Relaxed point defects in BiCa4Br5 (Cmmm)

Each is one defect in a periodic cell, named by the atoms that it adds and removes. Nearby atoms may have rearranged, and its site needn't be the most stable one. Unless it was free, the lattice is the bulk crystal's, which may come from another functional.

One interstitial Bi atom (Bi6Br25Ca20, charge -2, atomic moments summing to 0.6 μB), relaxed in r2SCAN+rVV10:
51
Lattice="-3.0395 9.0647 5.9646 3.0395 9.0647 -5.9646 -12.1579 0 -5.9646" pbc="T T T"
Br -9.104 6.052 -8.999
Br -6.152 8.927 -8.991
Ca -9.183 9.01 -8.984
Br -9.039 11.99 -8.931
Ca -0.044 9.1 -6.325
Ca -3.079 6.062 -6.224
Ca -2.832 12.106 -6.166
Br -12.041 12.149 -6.108
Br -9.144 15.065 -6.072
Ca -9.086 5.928 -6.021
Bi -9.124 8.996 -6.009
Bi -3.066 9.047 -6.021
Ca -6.096 9.153 -6.012
Ca -9.119 12.114 -5.963
Ca -12.161 3.049 -5.88
Br -6.054 5.868 -5.868
Br -6.152 12.18 -5.894
Br -9.191 3.065 -5.805
Br -3.086 12.142 -3.32
Br -6.417 15.209 -3.16
Bi -3.198 1.962 -3.083
Br -2.989 6.106 -3.061
Br -9.221 12.057 -3.109
Br -9.204 6.162 -3.038
Br -12.172 9.014 -3.031
Br -6.084 9.037 -3.024
Br -0.042 9.071 -3.045
Ca -9.158 9.174 -3.03
Ca -3.045 9.267 -3.038
Br -7.013 2.982 -2.879
Br -6.117 12.321 -0.918
Br -6.048 5.955 -0.375
Ca -9.148 6.028 -0.106
Br -0.001 6.013 -0.063
Ca -12.199 9.124 -0.056
Bi -9.157 9.13 -0.064
Ca -0.063 14.998 -0.067
Ca -3.002 6.164 -0.038
Ca -0.019 9.189 -0.036
Bi -3.069 9.28 -0.038
Bi -0.062 18.079 -0.029
Ca -6.118 8.982 0.076
Br -3.128 14.859 0.129
Br -2.954 3.306 0.438
Ca -8.566 12.075 0.669
Ca -3.888 12.146 0.934
Br -2.799 6.128 2.941
Br -6.111 7.693 2.894
Ca -9.062 9.082 2.923
Ca -3.258 9.06 2.959
Br -2.307 12.053 3.228

One interstitial Ca atom (Bi5Br25Ca21, charge +2), loosely relaxed in r2SCAN+rVV10:
51
Lattice="-3.0395 9.0647 5.9646 3.0395 9.0647 -5.9646 -12.1579 0 -5.9646" pbc="T T T"
Br -9.167 6.025 -8.957
Ca -9.157 9.003 -8.965
Br -6.117 9.081 -8.985
Br -9.209 12.017 -8.932
Ca -3.092 6.011 -6.184
Br -9.151 3.067 -6.014
Br -6.084 5.935 -5.995
Ca -9.151 5.994 -5.993
Bi -9.149 9.037 -5.999
Ca -6.12 9.03 -6.008
Bi -3.058 9.046 -5.997
Ca -9.146 12.092 -6.004
Br -6.115 12.133 -6.039
Br -9.151 15.015 -5.998
Ca -0.029 8.891 -5.892
Ca -3.184 12.091 -5.902
Ca -12.155 15.048 -5.919
Ca -12.1 3.036 -5.814
Br -9.06 12.018 -3.072
Br -6.054 15.106 -3.089
Br -5.972 3.004 -3.008
Ca -3.068 3.071 -3.013
Br -3.063 5.949 -3.008
Br -9.132 6.025 -3.03
Ca -9.134 9.001 -3.03
Br -6.076 8.99 -3.038
Br -0.06 9.005 -2.981
Br -12.179 9.073 -3.003
Ca -3.068 9.062 -3.014
Br -3.083 12.027 -3.016
Ca -6.207 18.055 -3.024
Ca -9.244 12.114 -0.24
Br -3.078 3.065 -0.055
Ca -9.184 5.987 -0.102
Ca -6.113 8.898 -0.127
Ca -2.951 12.093 -0.139
Br -6.093 5.915 -0.038
Br -0.058 5.93 -0.012
Ca -12.193 8.999 -0.031
Bi -3.083 9.05 -0.024
Ca -0.018 9.023 -0.01
Bi -9.133 9.073 -0.035
Br -6.101 12.133 -0.007
Br -0.021 12.13 0.011
Br -3.094 14.977 -0.03
Ca -3.059 6.011 0.144
Br -3.136 6.028 3.023
Ca -2.971 8.976 2.968
Br -6.111 9.188 2.951
Br -3.204 12.065 2.954
Bi -3.089 9.061 5.938

Br in place of one Bi atom (Bi4Br26Ca20, charge +2), loosely relaxed in r2SCAN+rVV10:
50
Lattice="-3.0395 9.0647 5.9646 3.0395 9.0647 -5.9646 -12.1579 0 -5.9646" pbc="T T T"
Br -9.123 6.171 -9.077
Br -9.113 11.95 -9.077
Br -6.166 9.055 -9.043
Ca -9.114 9.061 -8.933
Br -12.152 0 -5.961
Br -9.193 3.037 -5.993
Br -12.153 6.009 -5.967
Br -6.101 5.97 -5.993
Ca -3.065 6.005 -5.981
Ca -12.139 9.065 -5.972
Bi -9.129 9.065 -5.991
Ca -6.096 9.063 -5.961
Bi -3.057 9.066 -5.973
Ca -0.077 9.067 -5.969
Ca -3.069 12.128 -5.983
Br -6.102 12.16 -5.998
Br -9.194 15.094 -5.989
Ca -9.095 6.003 -5.9
Ca -9.095 12.126 -5.9
Br 0.089 9.058 -3.074
Br -6.077 2.974 -2.986
Br -9.149 6.08 -2.971
Br -2.999 6.083 -2.997
Ca -9.084 9.062 -3
Br -6.074 9.065 -2.985
Ca -3.063 9.065 -2.994
Br -9.149 12.047 -2.972
Br -2.998 12.046 -2.999
Br -6.075 15.157 -2.985
Br -12.233 9.064 -2.903
Ca -3.054 5.992 -0.064
Ca -3.053 12.139 -0.068
Br -2.951 3.029 0.008
Ca 0.004 3.184 -0.01
Ca -9.08 6.002 0.014
Br -6.046 5.971 0.028
Ca -12.071 9.067 -0.008
Bi -9.091 9.066 -0.005
Ca -6.057 9.066 -0.007
Bi -3.013 9.066 0.01
Ca -9.079 12.129 0.012
Br 0.006 12.121 -0.015
Br -6.045 12.161 0.021
Ca 0.005 14.945 -0.012
Br -2.951 15.101 0.001
Ca -9.113 9.065 2.981
Ca -3.027 9.068 2.977
Br -3.028 6.174 3.086
Br -5.976 9.074 3.066
Br -3.021 11.963 3.087

Br in place of one Bi atom (Bi4Br26Ca20, charge +1, atomic moments summing to 0.4 μB), relaxed in r2SCAN+rVV10:
50
Lattice="-3.0395 9.0647 5.9646 3.0395 9.0647 -5.9646 -12.1579 0 -5.9646" pbc="T T T"
Br -9.114 6.178 -9.06
Br -9.106 11.954 -9.052
Br -6.164 9.063 -9.029
Ca -9.114 9.067 -8.936
Br -9.2 3.027 -5.993
Br -6.101 5.963 -5.99
Ca -3.031 6.016 -5.983
Ca -12.147 9.065 -5.97
Bi -9.122 9.054 -5.983
Ca -6.078 9.081 -5.965
Bi -3.036 9.073 -5.972
Ca -0.012 9.115 -5.966
Br -12.132 12.147 -5.977
Br -6.075 12.141 -5.991
Ca -3.028 12.14 -5.986
Ca -12.101 15.026 -5.977
Br -9.127 15.053 -5.991
Ca -9.128 5.976 -5.915
Ca -9.085 12.136 -5.909
Br 0.089 9.066 -3.057
Br -6.072 2.976 -2.996
Br -9.145 6.074 -2.985
Br -3.011 6.089 -3.001
Ca -9.089 9.056 -2.995
Br -6.074 9.065 -2.987
Ca -3.058 9.073 -2.988
Br -9.135 12.041 -2.973
Br -3.002 12.055 -2.989
Br -6.077 15.154 -2.979
Br -12.235 9.062 -2.919
Ca -3.062 5.99 -0.064
Ca -3.02 12.158 -0.057
Br -3.019 3.075 0.013
Ca -0.045 3.106 -0.002
Ca -9.117 5.991 0.012
Br -6.072 5.99 0.018
Br -0.015 5.984 -0.004
Ca -12.133 9.015 -0.01
Ca -6.071 9.049 -0.007
Br -15.191 9.065 -0.002
Bi -9.111 9.057 -0.004
Bi -3.021 9.076 0.005
Ca -9.115 12.113 0.009
Br -6.045 12.167 0.016
Br -2.944 15.105 0.013
Ca -9.113 9.065 2.978
Ca -3.031 9.063 2.969
Br -3.038 6.174 3.072
Br -5.981 9.067 3.053
Br -3.03 11.954 3.081

Br in place of one Ca atom (Bi5Br26Ca19, charge +1), relaxed in r2SCAN+rVV10:
50
Lattice="-3.0395 9.0647 5.9646 3.0395 9.0647 -5.9646 -12.1579 0 -5.9646" pbc="T T T"
Bi -9.133 9.169 -11.533
Br -5.774 9.258 -9.012
Br -9.139 12.372 -8.967
Br -9.106 8.171 -8.944
Bi -9.111 9.181 -6.367
Ca -9.107 5.925 -6.274
Br -6.087 5.995 -6.175
Ca -6.013 9.12 -6.157
Ca -9.134 12.307 -6.185
Br -6.066 12.213 -6.121
Ca -3.043 6.035 -5.959
Bi -3.043 9.095 -5.966
Ca -3.038 12.161 -5.98
Ca -12.149 3.236 -5.788
Ca -0.074 9.116 -5.783
Br -9.121 15.159 -5.797
Br -9.083 3.072 -5.694
Ca -12.177 14.984 -5.632
Br -9.013 11.775 -3.317
Br -9.133 6.119 -3.236
Ca -9.123 8.938 -3.103
Br -6.168 9.01 -3.109
Br -5.881 3.011 -3.023
Br -3.135 6.124 -2.958
Br -12.162 9.101 -2.984
Ca -3.183 9.103 -2.954
Br -3.236 12.076 -2.964
Br -12.166 13.895 -2.971
Br -5.983 15.186 -3.002
Br -0.298 9.251 -2.924
Br -0.048 12.141 -0.277
Br 0.001 6.097 -0.156
Bi -9.075 9.084 -0.116
Ca -0.081 9.144 -0.073
Ca -9.107 6.021 0.016
Br -6.08 6.002 0.004
Ca -3.055 6.024 -0.006
Ca -6.079 9.084 -0.009
Ca -9.118 12.16 -0.001
Br -6.086 12.184 -0.014
Ca -3.052 12.16 -0.025
Br -3.057 3.146 0.12
Ca -12.081 9.138 0.069
Bi -3.087 9.085 0.108
Br -3.04 15.057 0.215
Ca -8.971 9.101 2.95
Br -5.99 9.006 3.098
Ca -3.037 8.951 3.093
Br -3.03 6.132 3.249
Br -3.175 11.791 3.273

Br in place of one Ca atom (Bi5Br26Ca19, charge -1), loosely relaxed in r2SCAN+rVV10:
50
Lattice="-3.0395 9.0647 5.9646 3.0395 9.0647 -5.9646 -12.1579 0 -5.9646" pbc="T T T"
Br -6.116 9.227 -9.05
Ca -9.041 9.437 -8.982
Br -9.071 12.243 -8.676
Br -8.601 6.362 -8.602
Ca 0.178 9.159 -6.168
Ca -3.02 12.128 -6.091
Br -8.998 3.138 -6.026
Bi -9.091 9.124 -5.963
Ca -6.034 9.106 -5.982
Bi -2.947 9.051 -5.98
Ca -3.162 6.004 -5.929
Br -12.132 6.136 -5.946
Ca -12.13 9.091 -5.937
Ca -9.138 12.234 -5.874
Br -6.012 12.155 -5.917
Br -12.117 1.35 -5.781
Br -6.093 6.031 -5.813
Br -8.841 15.063 -5.759
Ca -9.244 5.98 -5.727
Br 0.226 8.792 -3.213
Br -3.03 11.914 -3.166
Ca -6.102 0.069 -3.006
Br -6.154 3.042 -3.023
Ca -3.002 8.946 -2.972
Br -6.026 9.082 -2.989
Ca -9.067 9.179 -2.978
Br -12.162 9.532 -2.987
Br -6.094 15.219 -2.951
Br -3.03 6.052 -2.942
Br -9.059 6.182 -2.874
Br -9.029 12.144 -2.937
Bi 0.002 16.656 -0.939
Br -3.353 14.972 -0.46
Ca -3.188 12.081 -0.378
Br -3.175 3.071 -0.12
Ca -12.28 8.927 -0.105
Br -6.146 12.146 -0.134
Br -0.086 12.205 -0.051
Br -6.032 5.996 0.04
Ca -6.108 9.035 -0.017
Bi -9.165 9.095 -0.008
Ca -9.186 12.159 -0.005
Ca -9.036 6.024 0.082
Bi -3.036 9.045 0.103
Ca -2.878 5.917 0.186
Ca -1.082 14.565 1.296
Br -2.96 12.735 2.546
Br -6.06 9.592 2.885
Br -3.161 5.557 3.02
Ca -3.001 9.936 3.039

Br in place of one Ca atom (Bi5Br26Ca19, charge -3), relaxed in r2SCAN+rVV10:
50
Lattice="-3.0395 9.0647 5.9646 3.0395 9.0647 -5.9646 -12.1579 0 -5.9646" pbc="T T T"
Br -5.991 8.81 -8.958
Ca -9.024 9.269 -8.971
Br -9.044 6.151 -8.927
Br -8.182 12.014 -8.567
Br -8.894 3.083 -6.245
Ca -2.837 5.998 -6.11
Ca -3.178 12.148 -6.147
Ca -9.132 5.898 -5.989
Br -5.966 5.95 -6.016
Ca -12.109 8.922 -5.969
Bi -9.031 8.986 -5.971
Ca -5.955 9.011 -5.996
Bi -2.843 9.092 -6.032
Br -12.072 12.138 -6.003
Br -12.005 5.969 -5.908
Ca -9.087 12.075 -5.922
Br -9.148 15.02 -5.928
Ca 0.151 10.115 -5.701
Br -6.04 12.119 -5.561
Br 0.716 12.248 -3.956
Br -2.874 6.081 -3.312
Br -6.625 2.908 -3.128
Br -3.056 11.883 -3.085
Br -6.1 15.14 -3.06
Br -9.038 6.065 -2.994
Br -6.022 8.907 -3.02
Ca -2.941 8.902 -3.03
Ca -9.085 9.014 -3.004
Br -12.109 9.066 -2.999
Br -9.007 11.999 -2.99
Br 0.066 8.825 -2.943
Br -3.586 3.412 -1.263
Br -2.99 14.8 -0.275
Ca -2.955 11.91 -0.167
Br -6.049 12.082 -0.174
Ca -9.199 5.962 -0.054
Bi -0.016 0.178 -0.002
Bi -3.005 8.75 -0.027
Ca -6.041 8.944 -0.029
Bi -9.112 9.016 -0.042
Ca -12.203 9.213 -0.018
Ca -9.053 12.094 -0.041
Br -6.236 5.948 0.098
Ca -0.106 15.2 0.103
Ca -2.678 5.552 0.466
Br -2.976 12.106 2.637
Ca -9.061 9.057 2.929
Br -6.091 9.192 2.871
Ca -3.094 9.294 2.981
Br -3.159 6.376 3.188

Br in place of one Ca atom (Bi5Br26Ca19, charge -2, atomic moments summing to 0.7 μB), relaxed in r2SCAN+rVV10:
50
Lattice="-3.0395 9.0647 5.9646 3.0395 9.0647 -5.9646 -12.1579 0 -5.9646" pbc="T T T"
Ca -9.013 9.413 -9.131
Br -6.038 9.212 -8.963
Br -9.018 12.231 -8.732
Br -8.446 6.023 -8.417
Ca -3.142 12.163 -6.102
Ca -3.098 6.024 -5.985
Ca -12.139 9.147 -5.989
Bi -9.099 9.099 -6.048
Ca -6.035 9.075 -5.981
Bi -2.929 9.085 -5.997
Ca 0.255 9.384 -6.047
Br -8.955 3.073 -5.888
Ca -9.197 12.245 -5.938
Br -6.08 12.156 -5.912
Bi -12.108 16.795 -5.934
Br -8.856 15.079 -5.842
Ca -9.263 5.943 -5.7
Br -6.016 6.021 -5.69
Br -3.067 12.034 -3.175
Br -6.124 3.016 -3.055
Br -2.932 6.114 -3.059
Br 0.107 9.166 -3.08
Ca -9.093 9.142 -3.036
Br -6.044 9.098 -3.01
Ca -2.985 9.055 -3.007
Br -12.183 9.259 -2.967
Br -9.042 12.086 -2.979
Br -6.091 15.192 -2.972
Br -9.07 6.159 -2.872
Ca -3.173 12.085 -0.356
Br -3.282 14.961 -0.337
Br -0.202 1.811 -0.207
Br -3.376 3.196 -0.225
Br 0.068 6.165 -0.248
Br -6.105 6.026 -0.072
Ca -2.841 5.974 -0.08
Br -6.15 12.146 -0.104
Ca -6.076 9.029 -0.034
Ca -12.264 9.076 -0.004
Bi -9.139 9.101 -0.037
Bi -3.031 9.079 0.014
Ca -9.152 12.169 -0.04
Br -0.084 12.291 -0.027
Ca -9.074 6.032 0.064
Ca -1.237 14.45 1.673
Br -2.971 12.355 2.505
Br -3.039 6.128 2.678
Ca -9.083 9.114 2.949
Br -6.02 9.218 2.943
Ca -3.019 9.062 3.129

Bi in place of one Br atom (Bi6Br24Ca20, charge -2), loosely relaxed in r2SCAN+rVV10:
50
Lattice="-3.0395 9.0647 5.9646 3.0395 9.0647 -5.9646 -12.1579 0 -5.9646" pbc="T T T"
Br -8.908 6.068 -9.028
Ca -9.149 9.024 -8.948
Br -6.057 9.053 -8.946
Br -9.095 11.973 -8.878
Bi -12.156 6.041 -5.959
Ca -9.189 5.969 -5.969
Br -6.054 5.969 -6.003
Ca -3.055 6.006 -5.962
Ca -6.083 9.043 -5.957
Bi -9.081 9.078 -5.965
Bi -3.047 9.063 -5.972
Ca 0.01 9.096 -5.984
Ca -9.117 12.106 -5.98
Ca -3.044 12.126 -5.962
Br -9.084 15.033 -5.999
Br -9.006 3.023 -5.929
Br -6.058 12.161 -5.941
Br -3.225 6.068 -3.076
Br -0.007 9.236 -3.056
Ca -6.078 0.003 -2.985
Br -6.077 2.978 -2.989
Ca -9.146 9.016 -2.996
Ca -3.007 9.016 -2.974
Br -6.077 9.081 -2.987
Br -9.079 12.037 -2.981
Br -3.072 12.038 -2.995
Br -6.079 15.144 -2.987
Br -8.93 6.066 -2.897
Br -12.147 9.239 -2.919
Bi 0.002 0.016 -0.008
Br -3.149 3.029 -0.048
Ca -0.005 3.108 -0.002
Ca -9.102 6.004 -0.009
Br -6.102 5.967 0.035
Ca -2.969 5.98 0.004
Ca -6.07 9.047 -0.016
Ca -0.003 9.035 -0.006
Ca -12.165 9.095 0.008
Bi -9.108 9.061 0.002
Bi -3.078 9.087 -0.01
Ca -9.112 12.125 -0.015
Ca -3.038 12.108 0.004
Br -6.098 12.165 -0.041
Br 0.002 12.188 -0.013
Br -3.071 15.036 0.026
Ca 0.001 15.096 -0.005
Br -3.055 11.981 2.904
Ca -3.005 9.033 2.969
Br -6.099 9.063 2.97
Br -3.26 6.078 3.053

Bi in place of one Ca atom (Bi6Br25Ca19, charge -1), loosely relaxed in r2SCAN+rVV10:
50
Lattice="-3.0395 9.0647 5.9646 3.0395 9.0647 -5.9646 -12.1579 0 -5.9646" pbc="T T T"
Br -9.129 6.07 -8.981
Br -6.101 9.187 -8.98
Ca -9.139 9.057 -8.933
Br -9.232 11.977 -8.934
Br -6.199 12.156 -6.056
Ca -9.292 5.981 -5.981
Br -5.858 6.015 -6.027
Ca -2.864 6.033 -6.029
Bi -9.085 9.016 -5.965
Ca -6.025 8.969 -5.998
Bi -2.951 9.084 -5.991
Ca 0.078 9.776 -6.017
Ca -9.135 12.067 -5.97
Ca -3.309 12.16 -5.969
Br -8.526 3.319 -5.877
Br -9.181 14.938 -5.947
Ca -6.066 0.046 -3.002
Br -2.956 6.016 -3.035
Br -9.229 6.084 -2.987
Br -6.093 8.925 -3.011
Ca -3.053 9.004 -3.02
Ca -9.125 9.052 -2.986
Br 0 9.129 -3.024
Br -12.175 9.176 -2.986
Br -8.973 12.019 -3.026
Br -6.05 15.183 -3.024
Br -5.908 3.015 -2.942
Br -3.446 11.947 -2.945
Bi -0.047 2.621 -0.11
Ca -2.916 5.909 -0.086
Br -6.253 6.007 -0.059
Ca -3.022 12.017 -0.088
Br 0.002 12.03 -0.053
Ca -9.258 6.048 -0.026
Br -0.017 6.094 -0.014
Ca -6.123 8.971 -0.021
Bi -3.07 8.958 -0.041
Ca -0.003 9.008 -0.035
Bi -9.19 9.102 -0.013
Ca -12.253 9.63 -0.021
Ca -8.809 12.175 -0.01
Br -2.959 14.88 -0.03
Ca 0.003 14.882 -0.019
Bi -0.036 17.865 -0.021
Br -5.946 12.136 0.053
Br -3.665 3.345 0.738
Ca -3.028 9.025 2.922
Br -2.92 11.954 2.853
Br -2.983 6.11 3.026
Br -6.044 9.17 2.967

Bi in place of one Ca atom (Bi6Br25Ca19, charge -3), loosely relaxed in r2SCAN+rVV10:
50
Lattice="-3.0395 9.0647 5.9646 3.0395 9.0647 -5.9646 -12.1579 0 -5.9646" pbc="T T T"
Ca -9.018 9.806 -9.24
Br -6.027 9.262 -8.945
Br -9.011 12.557 -8.645
Br -8.346 5.623 -8.418
Bi -9.092 9.151 -6.147
Ca 0.246 9.298 -6.081
Ca -3.082 12.181 -6.079
Ca -3.081 6.056 -5.986
Ca -12.137 9.142 -6.002
Ca -6.035 9.136 -6.009
Bi -2.944 9.108 -5.992
Br -6.036 12.2 -5.922
Ca -9.255 12.329 -5.892
Ca -9.186 5.99 -5.779
Br -8.787 15.116 -5.781
Bi -12.072 16.76 -5.755
Br -8.824 3.173 -5.631
Br -5.987 6.076 -5.638
Br -3.03 6.169 -3.055
Ca -9.098 9.125 -3.082
Br 0.035 9.161 -3.05
Br -3.048 12.066 -3.127
Br -6.02 3.021 -3.038
Br -12.117 8.938 -3.04
Br -6.044 9.147 -3.019
Ca -3.007 9.102 -2.99
Br -8.908 12.045 -2.989
Br -6.141 15.208 -2.977
Br -9.009 6.175 -2.924
Bi 0.027 1.605 -0.375
Br 0.112 6.121 -0.36
Br -3.303 15.022 -0.415
Br -3.335 3.174 -0.29
Ca -3.099 12.144 -0.263
Ca -2.837 5.948 -0.123
Br -6.076 6.046 -0.126
Bi -9.151 9.139 -0.069
Br -6.123 12.176 -0.108
Ca -9.051 6.069 0.022
Ca -6.097 9.08 -0.036
Ca -12.331 9.159 -0.022
Ca -9.109 12.211 -0.041
Bi -3.037 9.093 0.059
Br -0.138 12.376 0.14
Ca -1.448 14.694 1.874
Br -3.213 12.666 2.493
Br -3.107 5.809 2.618
Br -6.08 9 2.895
Ca -9.102 9.12 2.932
Ca -3.026 8.61 3.152

Bi in place of one Ca atom (Bi6Br25Ca19, charge -2, atomic moments summing to 0.7 μB), loosely relaxed in r2SCAN+rVV10:
50
Lattice="-3.0395 9.0647 5.9646 3.0395 9.0647 -5.9646 -12.1579 0 -5.9646" pbc="T T T"
Ca -9.067 9.531 -9.107
Br -6.051 9.226 -8.984
Br -9.077 12.345 -8.67
Br -8.418 6.042 -8.448
Ca -3.083 12.193 -6.1
Ca -3.101 6.062 -6.016
Ca -6.054 9.139 -6.014
Bi -2.975 9.117 -6.008
Ca -12.134 9.153 -5.999
Bi -9.106 9.167 -6.042
Ca 0.156 9.293 -6.028
Br -6.047 12.203 -5.93
Ca -9.222 12.318 -5.88
Bi -12.096 16.693 -5.885
Br -8.887 3.171 -5.802
Br -8.808 15.131 -5.766
Ca -9.209 6.015 -5.713
Br -6.005 6.075 -5.702
Br -3.041 12.067 -3.162
Br -2.978 6.159 -3.094
Br 0.064 9.073 -3.06
Br -6.036 3.032 -3.046
Br -12.121 9.026 -3.026
Br -6.044 9.143 -3.017
Ca -3.022 9.097 -3.024
Ca -9.075 9.156 -3.027
Br -6.062 15.213 -2.982
Br -9.011 6.182 -2.878
Br -9.039 12.101 -2.95
Br -3.267 15.05 -0.367
Br -3.297 3.165 -0.278
Br 0.102 6.131 -0.336
Ca -3.123 12.136 -0.324
Bi 0.033 1.53 -0.224
Ca -2.841 5.965 -0.158
Br -6.058 6.051 -0.102
Ca -12.243 9.129 -0.061
Br -6.115 12.188 -0.148
Ca -9.036 6.067 0.05
Bi -9.119 9.142 -0.036
Ca -6.067 9.075 -0.025
Bi -3.017 9.098 -0.003
Ca -9.108 12.211 -0.017
Br -0.132 12.407 0.157
Ca -1.452 14.589 1.883
Br -3.192 12.478 2.525
Br -3.043 5.914 2.617
Ca -9.086 9.129 2.942
Br -6.018 9.076 2.934
Ca -2.957 8.73 3.057

Ca in place of one Br atom (Bi5Br24Ca21, charge +1), relaxed in r2SCAN+rVV10:
50
Lattice="-3.0395 9.0647 5.9646 3.0395 9.0647 -5.9646 -12.1579 0 -5.9646" pbc="T T T"
Br -9.233 6.057 -8.937
Br -6.071 9.026 -8.897
Ca -9.038 9.138 -8.894
Ca -3.028 9.089 -8.913
Br -9.176 12.083 -8.805
Ca -3.132 5.991 -6.05
Ca 0.005 9.174 -5.996
Ca -3.058 12.125 -5.983
Ca -12.075 15.116 -5.981
Bi -12.164 0.088 -5.917
Br -9.098 3.074 -5.913
Br -6.116 5.963 -5.943
Bi -9.131 9.027 -5.921
Bi -3.032 9.04 -5.926
Ca -6.089 9.058 -5.922
Br -6.082 12.145 -5.903
Br -12.172 12.168 -5.927
Ca -9.248 5.971 -5.753
Ca -12.153 9.017 -5.836
Ca -9.117 12.107 -5.846
Br -9.113 15.036 -5.846
Ca -12.145 3.226 -5.743
Br -6.063 3.002 -2.952
Br -2.93 6.033 -2.99
Br -0.001 8.917 -2.951
Br -2.99 12.061 -2.995
Br -6.002 15.144 -2.96
Br -9.149 6.067 -2.872
Br -6.085 9.022 -2.947
Br -12.177 9.051 -2.908
Ca -9.129 9.065 -2.928
Ca -3.122 9.108 -2.95
Br -9.143 12.049 -2.918
Ca -0.004 5.93 -2.668
Ca -3.033 12.082 -0.102
Br -6.037 5.968 0.034
Ca -6.077 9.036 0.033
Bi -3.026 9.035 0.029
Bi -9.112 9.057 0.048
Ca -9.124 12.115 0.045
Br -6.061 12.157 0.003
Br -3.072 3.087 0.057
Ca -9.092 5.999 0.063
Ca -12.152 9.083 0.052
Ca -2.928 5.978 0.15
Br -3.028 15.033 0.198
Br -3.036 12.111 2.94
Ca -3.034 9.046 3.024
Br -6.055 9.088 3.006
Br -3.049 6.078 3.061

Ca in place of one Br atom (Bi5Br24Ca21, charge +3), loosely relaxed in r2SCAN+rVV10:
50
Lattice="-3.0395 9.0647 5.9646 3.0395 9.0647 -5.9646 -12.1579 0 -5.9646" pbc="T T T"
Br -9.109 5.828 -9.007
Ca -9.386 8.63 -8.976
Br -6.154 9.264 -8.95
Ca -9.168 6.086 -6.087
Bi -3.118 9.104 -5.97
Ca -0.067 9.065 -5.986
Bi -9.167 9.196 -6.043
Br -6.209 12.195 -6.045
Br -9.173 15.016 -6.034
Br -9.161 3.143 -5.885
Br -12.172 5.958 -5.88
Br -6.171 5.957 -5.901
Ca -3.055 6.022 -5.873
Ca -6.131 8.946 -5.892
Ca -2.981 12.141 -5.804
Ca -9.377 12.198 -5.524
Ca -8.95 3.084 -2.98
Br -9.285 5.939 -3
Br -3.075 6.02 -2.953
Br -12.172 8.997 -3.013
Br -6.191 8.985 -2.976
Ca -3.145 9 -2.98
Br -0.099 9.022 -3.004
Ca -9.176 9.065 -2.991
Br -3.235 12.035 -3.01
Ca -6.03 18.007 -2.968
Br -6.129 3.05 -2.936
Br -6.255 15.082 -2.882
Br -9.156 12.038 -2.793
Ca -0.211 3.172 -0.564
Ca -3.099 12.144 -0.163
Br -0.052 12.212 -0.166
Ca -12.203 8.977 -0.084
Ca -0.103 15.141 -0.125
Br -3.084 3.136 -0.012
Br -6.179 5.966 -0.006
Ca -3.123 6.062 -0.007
Bi -9.183 9.074 0.01
Ca -6.118 9.063 0.006
Bi -3.097 9.086 -0.015
Ca -0.084 9.088 -0.025
Ca -9.007 12.123 0.032
Br -3.079 15.082 -0.036
Bi -0.033 0.185 0.051
Br -6.101 12.17 0.055
Ca -9.154 6.053 0.242
Br -2.836 12.031 2.71
Br -3.08 6.076 2.959
Ca -3.068 9.024 2.961
Br -6.108 9.131 2.986

Ca in place of one Br atom (Bi5Br24Ca21, charge +2, atomic moments summing to 0.2 μB), relaxed in r2SCAN+rVV10:
50
Lattice="-3.0395 9.0647 5.9646 3.0395 9.0647 -5.9646 -12.1579 0 -5.9646" pbc="T T T"
Br -9.112 6.06 -9.016
Ca -9.238 8.997 -8.957
Br -6.118 9.152 -8.953
Ca -9.177 6.057 -6.13
Bi -9.149 9.092 -5.976
Bi -3.095 9.087 -5.964
Ca -0.05 9.054 -5.97
Br -6.123 12.162 -5.966
Br -9.149 15.012 -5.996
Br -9.164 3.113 -5.942
Br -6.151 5.946 -5.933
Ca -3.055 6.015 -5.89
Ca -6.112 8.932 -5.877
Ca -9.268 12.132 -5.79
Ca -3.012 12.126 -5.84
Ca -9.371 3.036 -2.971
Br -6.407 3.008 -2.973
Br -9.235 5.935 -2.98
Br -3.099 6.049 -2.959
Br -12.177 9.01 -3.014
Br -6.158 9.022 -2.962
Ca -3.094 9.027 -2.985
Ca -9.17 9.086 -2.981
Br -0.048 9.072 -2.997
Br -3.158 12.043 -2.987
Ca -6.052 18.058 -2.959
Br -9.197 12.053 -2.928
Br -6.196 15.11 -2.907
Ca -0.146 3.106 -0.329
Ca -12.201 8.942 -0.095
Ca -3.08 12.134 -0.084
Br -0.043 12.184 -0.101
Ca -0.083 15.108 -0.066
Bi -0.029 0.08 0
Br -3.091 3.116 -0.039
Br -6.15 5.965 0.006
Ca -3.099 6.041 0.006
Br -0.023 5.967 0.031
Bi -9.169 9.064 0.012
Ca -6.109 9.063 0.009
Bi -3.083 9.079 -0.015
Ca -0.056 9.076 -0.026
Ca -9.07 12.118 -0.043
Br -6.122 12.162 0.047
Br -3.082 15.059 -0.021
Ca -9.143 6.035 0.19
Br -2.943 12.057 2.838
Br -3.089 6.081 2.971
Ca -3.076 9.042 2.958
Br -6.121 9.141 2.985
